Relaxed structures from a DFT study of CH3CHCH2 adsorbed on Mo/N-terminated β-Mo2N(001)

They can include metastable forms and reference structures, such as a clean host or a free molecule. Learned potentials proposed many of the starting structures, and made any amorphous part.

A slab (C3H6Mo72N36), relaxed in rev-vdW-DF2 with the first 72 atoms held:
117
Lattice="12.0037 0 0 -3.0009 9.0027 0 0 0 27.5" pbc="T T F"
Mo 1.511 1.5 6
Mo 7.512 1.5 6
Mo -1.49 4.501 6
Mo 4.511 4.501 6
Mo 1.51 7.502 6
Mo 7.512 7.502 6
N 0.01 0 6.094
N 6.012 0 6.094
N 3.011 3.001 6.094
N 9.013 3.001 6.094
N 0.01 6.002 6.094
N 6.012 6.002 6.094
Mo 4.511 1.5 6.189
Mo 10.513 1.5 6.189
Mo 1.511 4.501 6.189
Mo 7.512 4.501 6.189
Mo -1.49 7.502 6.189
Mo 4.511 7.502 6.189
Mo 3.011 0 7.997
Mo 9.013 0 7.997
Mo 0.01 3.001 7.997
Mo 6.012 3.001 7.997
Mo 3.011 6.002 7.997
Mo 9.013 6.002 7.997
N 1.511 1.5 8.091
N 7.512 1.5 8.091
N -1.49 4.501 8.091
N 4.511 4.501 8.091
N 1.51 7.502 8.091
N 7.512 7.502 8.091
Mo 0.01 0 8.185
Mo 6.012 0 8.185
Mo 3.011 3.001 8.185
Mo 9.013 3.001 8.185
Mo 0.01 6.002 8.185
Mo 6.012 6.002 8.185
Mo 4.511 1.5 9.993
Mo 10.513 1.5 9.993
Mo 1.511 4.501 9.993
Mo 7.512 4.501 9.993
Mo -1.49 7.502 9.993
Mo 4.511 7.502 9.993
N 3.011 0 10.088
N 9.013 0 10.088
N 0.01 3.001 10.088
N 6.012 3.001 10.088
N 3.011 6.002 10.088
N 9.013 6.002 10.088
Mo 1.511 1.5 10.182
Mo 7.512 1.5 10.182
Mo -1.49 4.501 10.182
Mo 4.511 4.501 10.182
Mo 1.51 7.502 10.182
Mo 7.512 7.502 10.182
Mo 0.01 0 11.99
Mo 6.012 0 11.99
Mo 3.011 3.001 11.99
Mo 9.013 3.001 11.99
Mo 0.01 6.002 11.99
Mo 6.012 6.002 11.99
N 4.511 1.5 12.084
N 10.513 1.5 12.084
N 1.511 4.501 12.084
N 7.512 4.501 12.084
N -1.49 7.502 12.084
N 4.511 7.502 12.084
Mo 3.011 0 12.178
Mo 9.013 0 12.178
Mo 0.01 3.001 12.178
Mo 6.012 3.001 12.178
Mo 3.011 6.002 12.178
Mo 9.013 6.002 12.178
N -0.005 0.017 14.059
N 3.019 2.987 14.057
N 9.015 3.009 14.06
Mo 4.508 4.491 14.134
N 0.006 6.013 14.064
N 6.01 6.002 14.053
N 3.023 8.988 14.06
Mo 1.533 1.507 14.179
Mo 4.505 1.476 14.246
Mo 7.529 1.484 14.16
Mo -1.48 4.519 14.154
Mo 1.513 4.508 14.224
Mo -1.496 7.537 14.242
Mo 1.491 7.493 14.173
Mo 7.495 7.519 14.159
Mo 10.481 1.492 14.259
Mo 7.515 4.508 14.254
Mo 4.533 7.514 14.26
Mo 3.008 0.003 15.997
Mo 6.025 2.983 15.969
Mo 0.036 3.058 16.003
Mo 2.98 5.932 16.003
Mo 6.06 6.024 16.049
Mo 8.982 6.017 15.962
Mo 6.008 9 15.982
Mo 0.009 0.008 16.051
Mo 6.01 0.028 16.054
Mo 8.954 2.979 16.056
Mo 2.964 3.101 16.098
Mo 0.042 5.908 16.136
N 4.609 4.496 16.241
N 1.522 1.493 16.319
N 10.406 4.5 16.264
N 1.52 7.519 16.299
N 7.508 1.473 16.355
N 7.517 7.539 16.351
C 2.258 4.431 17.788
C 0.774 4.559 17.766
H 0.267 3.557 18.003
H 2.762 5.433 18.03
H -0.462 6.468 18.001
H 2.688 3.793 18.591
C 0.071 5.618 18.594
H -0.767 5.221 19.184
H 0.775 6.173 19.23

A slab (C3H6Mo72N36), relaxed in rev-vdW-DF2 with the first 72 atoms held:
117
Lattice="12.0037 0 0 -3.0009 9.0027 0 0 0 27.5" pbc="T T F"
Mo 1.511 1.5 6
Mo 7.512 1.5 6
Mo -1.49 4.501 6
Mo 4.511 4.501 6
Mo 1.51 7.502 6
Mo 7.512 7.502 6
N 0.01 0 6.094
N 6.012 0 6.094
N 3.011 3.001 6.094
N 9.013 3.001 6.094
N 0.01 6.002 6.094
N 6.012 6.002 6.094
Mo 4.511 1.5 6.189
Mo 10.513 1.5 6.189
Mo 1.511 4.501 6.189
Mo 7.512 4.501 6.189
Mo -1.49 7.502 6.189
Mo 4.511 7.502 6.189
Mo 3.011 0 7.997
Mo 9.013 0 7.997
Mo 0.01 3.001 7.997
Mo 6.012 3.001 7.997
Mo 3.011 6.002 7.997
Mo 9.013 6.002 7.997
N 1.511 1.5 8.091
N 7.512 1.5 8.091
N -1.49 4.501 8.091
N 4.511 4.501 8.091
N 1.51 7.502 8.091
N 7.512 7.502 8.091
Mo 0.01 0 8.185
Mo 6.012 0 8.185
Mo 3.011 3.001 8.185
Mo 9.013 3.001 8.185
Mo 0.01 6.002 8.185
Mo 6.012 6.002 8.185
Mo 4.511 1.5 9.993
Mo 10.513 1.5 9.993
Mo 1.511 4.501 9.993
Mo 7.512 4.501 9.993
Mo -1.49 7.502 9.993
Mo 4.511 7.502 9.993
N 3.011 0 10.088
N 9.013 0 10.088
N 0.01 3.001 10.088
N 6.012 3.001 10.088
N 3.011 6.002 10.088
N 9.013 6.002 10.088
Mo 1.511 1.5 10.182
Mo 7.512 1.5 10.182
Mo -1.49 4.501 10.182
Mo 4.511 4.501 10.182
Mo 1.51 7.502 10.182
Mo 7.512 7.502 10.182
Mo 0.01 0 11.99
Mo 6.012 0 11.99
Mo 3.011 3.001 11.99
Mo 9.013 3.001 11.99
Mo 0.01 6.002 11.99
Mo 6.012 6.002 11.99
N 4.511 1.5 12.084
N 10.513 1.5 12.084
N 1.511 4.501 12.084
N 7.512 4.501 12.084
N -1.49 7.502 12.084
N 4.511 7.502 12.084
Mo 3.011 0 12.178
Mo 9.013 0 12.178
Mo 0.01 3.001 12.178
Mo 6.012 3.001 12.178
Mo 3.011 6.002 12.178
Mo 9.013 6.002 12.178
N 3.013 2.989 14.04
N -0.006 0.013 14.062
N 9.015 3.009 14.054
Mo -1.497 4.52 14.14
Mo 4.498 4.505 14.137
N 0.008 6.018 14.065
N 6.005 6.001 14.052
N 3.019 9 14.06
Mo 1.514 1.518 14.174
Mo 7.522 1.491 14.159
Mo 1.528 4.514 14.238
Mo 1.495 7.502 14.177
Mo 4.554 7.533 14.245
Mo 7.495 7.523 14.16
Mo 4.504 1.488 14.267
Mo 10.481 1.485 14.256
Mo 7.516 4.506 14.257
Mo -1.481 7.529 14.255
Mo 6.029 2.974 15.978
Mo 0.048 3.084 16.011
Mo 6.063 6.015 16.048
Mo 8.995 6.025 15.972
Mo -0.001 9 16.012
Mo 6.004 8.998 15.987
Mo 8.962 2.985 16.051
Mo 2.993 3.072 16.087
Mo 0.058 5.914 16.102
Mo 2.946 5.875 16.067
Mo -2.981 8.994 16.055
Mo 2.998 8.994 16.054
N 4.613 4.495 16.249
N 1.51 1.502 16.306
N 7.508 1.461 16.346
N 10.413 4.513 16.252
N 1.499 7.52 16.321
N 7.514 7.537 16.352
C 0.792 4.566 17.77
C 2.282 4.605 17.853
H 0.329 3.543 18.025
H 2.707 3.545 18.045
H 0.265 5.216 18.506
C 2.886 5.412 19.009
H 3.985 5.441 18.956
H 2.516 6.449 18.998
H 2.605 4.971 19.985

A slab (C3H6Mo72N36), relaxed in rev-vdW-DF2 with the first 72 atoms held:
117
Lattice="12.0037 0 0 -3.0009 9.0027 0 0 0 27.5" pbc="T T F"
Mo 1.511 1.5 6
Mo 7.512 1.5 6
Mo -1.49 4.501 6
Mo 4.511 4.501 6
Mo 1.51 7.502 6
Mo 7.512 7.502 6
N 0.01 0 6.094
N 6.012 0 6.094
N 3.011 3.001 6.094
N 9.013 3.001 6.094
N 0.01 6.002 6.094
N 6.012 6.002 6.094
Mo 4.511 1.5 6.189
Mo 10.513 1.5 6.189
Mo 1.511 4.501 6.189
Mo 7.512 4.501 6.189
Mo -1.49 7.502 6.189
Mo 4.511 7.502 6.189
Mo 3.011 0 7.997
Mo 9.013 0 7.997
Mo 0.01 3.001 7.997
Mo 6.012 3.001 7.997
Mo 3.011 6.002 7.997
Mo 9.013 6.002 7.997
N 1.511 1.5 8.091
N 7.512 1.5 8.091
N -1.49 4.501 8.091
N 4.511 4.501 8.091
N 1.51 7.502 8.091
N 7.512 7.502 8.091
Mo 0.01 0 8.185
Mo 6.012 0 8.185
Mo 3.011 3.001 8.185
Mo 9.013 3.001 8.185
Mo 0.01 6.002 8.185
Mo 6.012 6.002 8.185
Mo 4.511 1.5 9.993
Mo 10.513 1.5 9.993
Mo 1.511 4.501 9.993
Mo 7.512 4.501 9.993
Mo -1.49 7.502 9.993
Mo 4.511 7.502 9.993
N 3.011 0 10.088
N 9.013 0 10.088
N 0.01 3.001 10.088
N 6.012 3.001 10.088
N 3.011 6.002 10.088
N 9.013 6.002 10.088
Mo 1.511 1.5 10.182
Mo 7.512 1.5 10.182
Mo -1.49 4.501 10.182
Mo 4.511 4.501 10.182
Mo 1.51 7.502 10.182
Mo 7.512 7.502 10.182
Mo 0.01 0 11.99
Mo 6.012 0 11.99
Mo 3.011 3.001 11.99
Mo 9.013 3.001 11.99
Mo 0.01 6.002 11.99
Mo 6.012 6.002 11.99
N 4.511 1.5 12.084
N 10.513 1.5 12.084
N 1.511 4.501 12.084
N 7.512 4.501 12.084
N -1.49 7.502 12.084
N 4.511 7.502 12.084
Mo 3.011 0 12.178
Mo 9.013 0 12.178
Mo 0.01 3.001 12.178
Mo 6.012 3.001 12.178
Mo 3.011 6.002 12.178
Mo 9.013 6.002 12.178
N 3.014 3.004 14.046
N 0.018 0 14.052
Mo 1.511 1.507 14.112
N 9.014 3 14.06
N 0.01 6.005 14.061
N 6.014 6.002 14.069
N 3.013 8.998 14.054
Mo 4.555 1.52 14.227
Mo 7.512 1.506 14.16
Mo -1.504 4.514 14.156
Mo 4.489 4.492 14.172
Mo 1.494 7.512 14.168
Mo 7.505 7.509 14.165
Mo 10.529 1.507 14.259
Mo 1.517 4.503 14.263
Mo 7.511 4.492 14.27
Mo -1.512 7.482 14.254
Mo 4.507 7.486 14.264
Mo 9.015 0.007 15.983
Mo -0.003 3.023 15.981
Mo 6.041 3.01 15.967
Mo 3.009 5.988 16.002
Mo 9.01 6.011 15.981
Mo 3.039 8.959 16.043
Mo 8.969 8.954 16.049
Mo 3.053 0.082 16.123
Mo 3.082 2.917 16.088
Mo 9.046 2.975 16.058
Mo 0.011 5.979 16.054
Mo 6.012 6.002 16.066
N 1.405 1.517 16.211
N 7.513 1.496 16.325
N 4.523 4.495 16.326
N 10.485 4.522 16.337
N 1.517 7.473 16.313
N 7.483 7.485 16.352
C 3.605 1.497 17.915
H 3.022 2.45 18.152
C 2.917 0.281 18.333
H 4.646 1.591 18.254
H 1.859 0.413 18.594
H 1.683 8.166 18.933
H 0.15 7.316 19.217
C 0.632 8.306 19.235
H 0.628 8.658 20.282

A slab (C3H6Mo72N36), relaxed in rev-vdW-DF2 with the first 72 atoms held:
117
Lattice="12.0037 0 0 -3.0009 9.0027 0 0 0 27.5" pbc="T T F"
Mo 1.511 1.5 6
Mo 7.512 1.5 6
Mo -1.49 4.501 6
Mo 4.511 4.501 6
Mo 1.51 7.502 6
Mo 7.512 7.502 6
N 0.01 0 6.094
N 6.012 0 6.094
N 3.011 3.001 6.094
N 9.013 3.001 6.094
N 0.01 6.002 6.094
N 6.012 6.002 6.094
Mo 4.511 1.5 6.189
Mo 10.513 1.5 6.189
Mo 1.511 4.501 6.189
Mo 7.512 4.501 6.189
Mo -1.49 7.502 6.189
Mo 4.511 7.502 6.189
Mo 3.011 0 7.997
Mo 9.013 0 7.997
Mo 0.01 3.001 7.997
Mo 6.012 3.001 7.997
Mo 3.011 6.002 7.997
Mo 9.013 6.002 7.997
N 1.511 1.5 8.091
N 7.512 1.5 8.091
N -1.49 4.501 8.091
N 4.511 4.501 8.091
N 1.51 7.502 8.091
N 7.512 7.502 8.091
Mo 0.01 0 8.185
Mo 6.012 0 8.185
Mo 3.011 3.001 8.185
Mo 9.013 3.001 8.185
Mo 0.01 6.002 8.185
Mo 6.012 6.002 8.185
Mo 4.511 1.5 9.993
Mo 10.513 1.5 9.993
Mo 1.511 4.501 9.993
Mo 7.512 4.501 9.993
Mo -1.49 7.502 9.993
Mo 4.511 7.502 9.993
N 3.011 0 10.088
N 9.013 0 10.088
N 0.01 3.001 10.088
N 6.012 3.001 10.088
N 3.011 6.002 10.088
N 9.013 6.002 10.088
Mo 1.511 1.5 10.182
Mo 7.512 1.5 10.182
Mo -1.49 4.501 10.182
Mo 4.511 4.501 10.182
Mo 1.51 7.502 10.182
Mo 7.512 7.502 10.182
Mo 0.01 0 11.99
Mo 6.012 0 11.99
Mo 3.011 3.001 11.99
Mo 9.013 3.001 11.99
Mo 0.01 6.002 11.99
Mo 6.012 6.002 11.99
N 4.511 1.5 12.084
N 10.513 1.5 12.084
N 1.511 4.501 12.084
N 7.512 4.501 12.084
N -1.49 7.502 12.084
N 4.511 7.502 12.084
Mo 3.011 0 12.178
Mo 9.013 0 12.178
Mo 0.01 3.001 12.178
Mo 6.012 3.001 12.178
Mo 3.011 6.002 12.178
Mo 9.013 6.002 12.178
N 3.012 2.991 14.045
N -0.004 0.01 14.063
N 9.01 3.004 14.051
Mo -1.493 4.513 14.126
N 0.005 6.017 14.06
N 5.996 5.996 14.055
N 3.014 8.992 14.059
Mo 1.516 1.518 14.171
Mo 7.521 1.49 14.152
Mo 1.481 4.477 14.222
Mo 4.499 4.496 14.153
Mo 1.499 7.486 14.2
Mo 4.557 7.539 14.242
Mo 7.502 7.517 14.158
Mo 4.51 1.484 14.263
Mo 10.483 1.485 14.258
Mo 7.51 4.506 14.255
Mo -1.478 7.522 14.258
Mo 3.016 0.018 16.013
Mo 6.032 2.977 15.987
Mo 8.949 2.99 16.048
Mo 0.04 3.072 15.998
Mo 6.072 6.035 16.048
Mo 9.002 6.018 15.972
Mo 6.007 8.995 15.983
Mo 6.011 0.003 16.052
Mo 2.967 3.063 16.083
Mo 0.062 5.901 16.108
Mo 3.001 5.939 16.118
Mo -2.982 8.981 16.056
N 10.415 4.507 16.235
N 1.5 1.492 16.31
N 7.517 1.459 16.345
N 4.62 4.479 16.26
N 1.486 7.528 16.328
N 7.522 7.533 16.357
C 2.236 4.549 17.78
C 0.752 4.556 17.802
H 3.498 6.474 17.947
H 0.309 3.518 18.006
H 2.707 3.541 18.081
H 0.28 5.143 18.616
C 2.968 5.622 18.553
H 3.819 5.225 19.123
H 2.29 6.192 19.204

A slab (C3H6Mo72N36), relaxed in rev-vdW-DF2 with the first 72 atoms held:
117
Lattice="12.0037 0 0 -3.0009 9.0027 0 0 0 27.5" pbc="T T F"
Mo 1.511 1.5 6
Mo 7.512 1.5 6
Mo -1.49 4.501 6
Mo 4.511 4.501 6
Mo 1.51 7.502 6
Mo 7.512 7.502 6
N 0.01 0 6.094
N 6.012 0 6.094
N 3.011 3.001 6.094
N 9.013 3.001 6.094
N 0.01 6.002 6.094
N 6.012 6.002 6.094
Mo 4.511 1.5 6.189
Mo 10.513 1.5 6.189
Mo 1.511 4.501 6.189
Mo 7.512 4.501 6.189
Mo -1.49 7.502 6.189
Mo 4.511 7.502 6.189
Mo 3.011 0 7.997
Mo 9.013 0 7.997
Mo 0.01 3.001 7.997
Mo 6.012 3.001 7.997
Mo 3.011 6.002 7.997
Mo 9.013 6.002 7.997
N 1.511 1.5 8.091
N 7.512 1.5 8.091
N -1.49 4.501 8.091
N 4.511 4.501 8.091
N 1.51 7.502 8.091
N 7.512 7.502 8.091
Mo 0.01 0 8.185
Mo 6.012 0 8.185
Mo 3.011 3.001 8.185
Mo 9.013 3.001 8.185
Mo 0.01 6.002 8.185
Mo 6.012 6.002 8.185
Mo 4.511 1.5 9.993
Mo 10.513 1.5 9.993
Mo 1.511 4.501 9.993
Mo 7.512 4.501 9.993
Mo -1.49 7.502 9.993
Mo 4.511 7.502 9.993
N 3.011 0 10.088
N 9.013 0 10.088
N 0.01 3.001 10.088
N 6.012 3.001 10.088
N 3.011 6.002 10.088
N 9.013 6.002 10.088
Mo 1.511 1.5 10.182
Mo 7.512 1.5 10.182
Mo -1.49 4.501 10.182
Mo 4.511 4.501 10.182
Mo 1.51 7.502 10.182
Mo 7.512 7.502 10.182
Mo 0.01 0 11.99
Mo 6.012 0 11.99
Mo 3.011 3.001 11.99
Mo 9.013 3.001 11.99
Mo 0.01 6.002 11.99
Mo 6.012 6.002 11.99
N 4.511 1.5 12.084
N 10.513 1.5 12.084
N 1.511 4.501 12.084
N 7.512 4.501 12.084
N -1.49 7.502 12.084
N 4.511 7.502 12.084
Mo 3.011 0 12.178
Mo 9.013 0 12.178
Mo 0.01 3.001 12.178
Mo 6.012 3.001 12.178
Mo 3.011 6.002 12.178
Mo 9.013 6.002 12.178
N 3.006 2.998 14.051
N 9.012 3.002 14.06
Mo 4.513 4.492 14.108
N 0.009 6.006 14.053
N 6.004 6.002 14.052
N -2.995 9.001 14.071
N 3.012 9 14.06
Mo 1.532 1.507 14.174
Mo 7.529 1.485 14.156
Mo -1.489 4.495 14.158
Mo 1.464 4.483 14.226
Mo 1.529 7.49 14.164
Mo 7.522 7.492 14.169
Mo 4.503 1.499 14.263
Mo 10.515 1.512 14.271
Mo 7.499 4.5 14.259
Mo -1.488 7.518 14.264
Mo 4.535 7.528 14.251
Mo 3.016 0.012 16.004
Mo -0.018 2.992 15.968
Mo 6.027 2.974 15.977
Mo 9.011 5.995 15.984
Mo -0.024 6.051 16.041
Mo 6.046 6.054 16.05
Mo 6.017 8.998 15.98
Mo 0.01 0.006 16.069
Mo 6.004 0.022 16.054
Mo 8.977 3.03 16.057
Mo 2.94 3.082 16.085
Mo 2.983 5.92 16.121
N 4.614 4.478 16.201
N 1.502 1.507 16.33
N 7.54 1.477 16.338
N -1.49 4.505 16.324
N 1.503 7.527 16.318
N 7.542 7.519 16.352
C 2.432 4.537 17.937
H 3.023 3.608 18.206
H 1.383 4.433 18.24
C 3.108 5.777 18.32
H 5.108 4.968 18.643
H 2.423 6.529 18.733
C 4.441 5.753 19.038
H 4.957 6.725 18.953
H 4.311 5.547 20.117
